Relaxed surfaces of Al2Se2Hg (P-6m2)

Miller indices refer to the conventional cell with roughly a = 3.8 Å, c = 10.8 Å. A slab's termination, or an adsorbate's site, needn't be the most stable one. Unless it was free, the lattice is the bulk crystal's, which may come from another functional.

A (0001) slab (2 Al, 1 Hg and 2 Se atoms), relaxed in r2SCAN+rVV10 with the first 2 atoms held:
5
Lattice="3.7175 0 0 -1.8588 3.2195 0 0 0 22.1603" pbc="T T F"
Se 0 2.146 10.188
Al 0 0 11.35
Hg 0 0 7.07
Al 0 0 13.93
Se 0 2.146 15.089

A (0001) slab (4 Al, 2 Hg and 4 Se atoms), relaxed in r2SCAN+rVV10:
10
Lattice="3.7175 0 0 0 6.4389 0 0 0 25.2782" pbc="T T F"
Hg 0 0.021 7.08
Se 0 2.145 10.192
Se 1.859 5.357 10.189
Al 0 6.433 11.344
Al 1.859 3.215 11.355
Al 1.859 3.213 13.934
Al 0 6.435 13.923
Se 0 2.137 15.09
Se 1.859 5.364 15.086
Hg 1.859 3.241 18.198
